Relaxed point defects in ZnMg2O3 (Cmc21)

Each is one defect in a periodic cell, named by the atoms that it adds and removes. Nearby atoms may have rearranged, and its site needn't be the most stable one. Unless it was free, the lattice is the bulk crystal's, which may come from another functional.

One interstitial H atom (HMg24O36Zn12, charge +1), loosely relaxed in r2SCAN:
73
Lattice="9.7817 0 0 0 0 10.2613 4.8909 -8.4682 5.1306" pbc="T T T"
O 4.885 -0.964 2.005
O 1.635 -0.91 2
O 8.134 -0.915 2.002
Mg 3.253 -1.869 2.595
Mg 6.516 -1.874 2.595
Zn 9.78 -1.89 2.56
Zn 4.892 -6.667 4.411
O 9.777 -1.891 4.549
O 9.777 -7.534 4.579
O 4.882 -4.748 4.607
O 8.129 -4.731 4.572
O 11.425 -4.735 4.572
O 3.25 -1.912 4.564
O 6.521 -1.919 4.565
Zn 9.778 -3.78 5.136
Mg 1.62 -0.983 5.134
Zn 4.887 -0.958 5.149
Mg 8.149 -0.99 5.139
Mg 8.155 -6.603 5.151
Mg 11.401 -6.607 5.153
Mg 3.252 -3.784 5.162
Mg 6.514 -3.79 5.166
H 4.83 -6.175 6.399
O 8.121 -6.58 7.128
O 11.428 -6.585 7.13
O 3.249 -3.763 7.144
O 6.513 -3.767 7.148
O 9.776 -3.781 7.13
O 1.641 -0.969 7.098
O 4.885 -0.96 7.149
O 8.13 -0.972 7.103
O 4.871 -6.525 7.301
Zn 9.773 -7.537 7.688
Mg 8.154 -4.7 7.713
Mg 11.396 -4.704 7.712
Mg 3.253 -1.881 7.722
Mg 6.517 -1.884 7.722
Zn 9.78 -1.891 7.706
Mg 6.554 -7.539 7.762
Mg 12.985 -7.55 7.779
Zn 4.88 -4.511 7.888
O 6.511 -7.539 9.737
O 9.774 -7.539 9.682
O 8.134 -4.72 9.684
O 11.419 -4.725 9.683
O 3.243 -1.908 9.697
O 6.533 -1.912 9.696
O 9.778 -1.872 9.702
O 13.036 -7.545 9.751
O 4.884 -4.698 9.828
Zn 4.884 -6.602 10.348
Mg 8.168 -6.59 10.268
Mg 11.38 -6.592 10.272
Mg 3.22 -3.766 10.316
Mg 6.548 -3.767 10.32
Zn 9.778 -3.774 10.262
Mg 1.627 -0.961 10.284
Zn 4.89 -0.964 10.27
Mg 8.148 -0.962 10.285
O 8.16 -6.567 12.234
O 11.391 -6.568 12.236
O 6.542 -3.754 12.286
O 9.774 -3.774 12.258
O 3.216 -3.747 12.283
O 4.883 -6.613 12.415
Mg 6.598 -7.578 12.756
Mg 12.953 -7.581 12.758
Zn 9.777 -7.534 12.846
Zn 4.875 -4.615 12.799
Mg 8.162 -4.707 12.861
Mg 11.384 -4.708 12.862
O 6.571 -7.575 14.756
O 12.991 -7.573 14.76

One interstitial H atom (HMg24O36Zn12, charge -1), loosely relaxed in r2SCAN:
73
Lattice="9.7817 0 0 0 0 10.2613 4.8909 -8.4682 5.1306" pbc="T T T"
O 4.891 -0.968 1.938
O 1.623 -0.915 1.94
O 8.162 -0.916 1.938
Mg 3.25 -1.871 2.509
Mg 6.534 -1.872 2.508
Zn 9.785 -1.86 2.572
O 3.143 -1.865 4.44
O 6.646 -1.87 4.438
O 4.891 -4.772 4.49
O 9.78 -7.449 4.613
O 8.094 -4.684 4.584
O 11.471 -4.686 4.584
O 9.784 -1.871 4.563
Zn 4.888 -6.613 5.117
Zn 9.782 -3.776 5.124
Mg 1.615 -0.938 5.13
Mg 8.171 -0.94 5.129
Mg 8.131 -6.562 5.168
Mg 11.428 -6.563 5.169
Mg 3.356 -3.698 5.191
Mg 6.426 -3.699 5.191
Zn 4.895 -1.132 5.206
H 4.892 -2.733 5.915
O 4.887 -6.592 7.118
O 8.149 -6.605 7.143
O 11.405 -6.61 7.145
O 9.781 -3.788 7.126
O 1.65 -0.934 7.11
O 8.129 -0.934 7.109
O 3.169 -3.801 7.206
O 6.61 -3.802 7.207
O 4.889 -0.802 7.281
Zn 9.773 -7.59 7.74
Mg 6.511 -7.524 7.704
Mg 13.045 -7.526 7.705
Zn 4.889 -4.665 7.654
Mg 8.195 -4.74 7.737
Mg 11.368 -4.743 7.736
Mg 3.298 -1.885 7.679
Mg 6.481 -1.885 7.679
Zn 9.781 -1.894 7.674
O 9.781 -7.625 9.739
O 6.528 -7.531 9.68
O 13.034 -7.532 9.68
O 8.173 -4.757 9.706
O 11.392 -4.757 9.707
O 4.891 -4.702 9.671
O 3.245 -1.9 9.665
O 6.537 -1.9 9.667
O 9.783 -1.894 9.675
Mg 3.25 -3.787 10.219
Mg 6.532 -3.788 10.217
Mg 1.628 -0.955 10.238
Mg 8.154 -0.957 10.236
Zn 4.89 -0.914 10.198
Zn 4.888 -6.582 10.252
Mg 8.172 -6.637 10.291
Mg 11.39 -6.637 10.29
Zn 9.781 -3.776 10.303
O 4.89 -6.619 12.243
O 6.532 -3.751 12.19
O 3.251 -3.75 12.191
O 8.118 -6.532 12.262
O 11.446 -6.533 12.261
O 9.783 -3.767 12.298
Mg 6.526 -7.523 12.832
Mg 13.037 -7.524 12.835
Zn 4.893 -4.7 12.783
Zn 9.783 -7.412 12.878
Mg 8.124 -4.666 12.866
Mg 11.441 -4.667 12.866
O 6.545 -7.549 14.804
O 13.016 -7.55 14.806

One interstitial H atom (HMg48O72Zn24, atomic moments summing to 0.7 μB), relaxed in r2SCAN:
145
Lattice="0 -11.291 5.1306 9.7817 5.6455 5.1306 -9.7817 5.6455 5.1306" pbc="T T T"
O -0.002 -3.771 1.992
O -1.645 -0.933 1.984
O 1.643 -0.926 1.989
O -3.227 1.885 2.006
O 0.005 1.874 1.994
O 3.246 1.9 1.987
Zn 0 -1.879 2.56
Mg -1.612 0.937 2.581
Mg 1.633 0.95 2.575
O 1.644 -4.717 4.544
O -3.254 -1.906 4.549
O 3.245 -1.892 4.549
O 1.646 0.933 4.549
O 0.015 -7.518 4.559
O -1.634 -4.711 4.55
O -0.003 -1.872 4.555
O -4.891 0.95 4.564
O -1.639 0.923 4.555
O 4.89 0.95 4.556
O -3.242 3.75 4.561
O 3.247 3.748 4.556
O 6.535 3.746 4.554
O -6.538 3.752 4.562
O 0 3.775 4.56
Zn -0.001 -9.413 5.124
Mg -1.607 -6.585 5.135
Mg 1.635 -6.588 5.143
Mg -3.261 -3.784 5.14
Zn 0.006 -3.764 5.126
Mg 3.261 -3.771 5.13
Mg -1.633 -0.956 5.14
Zn -4.89 -0.946 5.127
Mg 1.622 -0.943 5.129
Zn 4.892 -0.943 5.119
Mg -6.524 1.873 5.14
Mg -3.259 1.872 5.141
Zn 0.002 1.878 5.126
Mg 3.265 1.873 5.146
Mg 6.516 1.872 5.146
Mg -8.157 4.701 5.145
Zn -4.89 4.705 5.119
Mg -1.626 4.701 5.144
Mg 1.631 4.699 5.14
Zn 4.892 4.694 5.126
Mg 8.15 4.7 5.139
O -1.645 -6.571 7.113
O 1.645 -6.572 7.118
O 4.891 -6.596 7.125
O 0.004 -3.772 7.126
O 3.248 -3.75 7.103
O 6.533 -3.752 7.104
O -6.539 -3.742 7.115
O -3.243 -3.744 7.116
O 4.892 -0.958 7.115
O -8.138 -0.929 7.114
O -4.89 -0.95 7.126
O -1.644 -0.926 7.113
O 1.636 -0.926 7.1
O 8.145 -0.924 7.099
O -6.536 1.895 7.116
O -3.246 1.893 7.117
O 0.003 1.874 7.123
O 3.253 1.888 7.124
O 6.529 1.887 7.124
O -4.891 4.7 7.121
O -1.644 4.721 7.119
O 1.644 4.71 7.116
O 4.891 4.699 7.127
O -3.246 7.543 7.119
O -0.004 7.519 7.124
O 3.226 7.533 7.136
O -4.89 -6.545 7.191
Mg -3.256 -7.518 7.721
Zn 0.001 -7.521 7.692
Mg 3.263 -7.518 7.711
Zn -4.891 -4.65 7.713
Mg -1.626 -4.694 7.705
Mg 1.634 -4.694 7.707
Zn 4.89 -4.698 7.687
Mg -6.522 -1.869 7.706
Mg -3.258 -1.87 7.704
Zn -0.001 -1.875 7.691
Mg 3.254 -1.872 7.683
Mg 6.529 -1.873 7.682
Mg -8.156 0.946 7.699
Zn -4.892 0.947 7.691
Mg -1.624 0.948 7.701
Mg 1.628 0.944 7.703
Zn 4.891 0.928 7.705
Mg 8.155 0.945 7.705
Mg -6.518 3.772 7.702
Mg -3.264 3.77 7.7
Zn -0.002 3.767 7.69
Mg 3.265 3.767 7.705
Mg 6.518 3.766 7.703
Zn -4.892 6.597 7.689
Mg -1.632 6.597 7.707
Mg 1.613 6.582 7.71
Zn 4.89 6.593 7.696
O 3.204 -1.878 9.648
O 6.577 -1.88 9.647
O -8.137 -4.717 9.68
O -4.891 -4.683 9.704
O -1.644 -4.715 9.681
O 1.647 -4.717 9.683
O 4.89 -4.711 9.68
O 8.136 -4.715 9.684
O -6.531 -1.89 9.681
O -3.249 -1.892 9.679
O -0.016 -1.873 9.69
O -4.891 0.949 9.687
O -1.642 0.931 9.676
O 1.635 0.933 9.679
O 4.891 0.906 9.712
O 3.255 3.741 9.681
O -3.244 3.752 9.678
O 0.002 3.773 9.686
O -1.644 6.58 9.681
O 1.641 6.566 9.684
O -0.001 9.42 9.69
Mg -6.524 -3.763 10.276
Mg -3.259 -3.764 10.277
Zn 0.003 -3.767 10.255
Mg 3.267 -3.759 10.269
Mg 6.514 -3.759 10.269
Zn 4.891 -0.997 10.276
Zn -4.889 -0.944 10.259
Mg -1.636 -0.942 10.273
Mg 1.606 -0.94 10.267
Mg -3.262 1.874 10.262
Zn -0.003 1.882 10.257
Mg 3.261 1.862 10.27
Mg -1.623 4.703 10.259
Mg 1.633 4.689 10.271
Zn 0.001 7.524 10.256
H 4.891 -2.624 11.147
O -1.645 -0.924 12.248
O 1.644 -0.928 12.245
O -0.002 1.873 12.256
Mg -3.262 -1.874 12.84
Zn -0.003 -1.876 12.823
Mg 1.627 0.95 12.834
Mg -1.633 0.952 12.839
Zn -0.001 3.77 12.822
Mg 3.257 -1.872 12.853
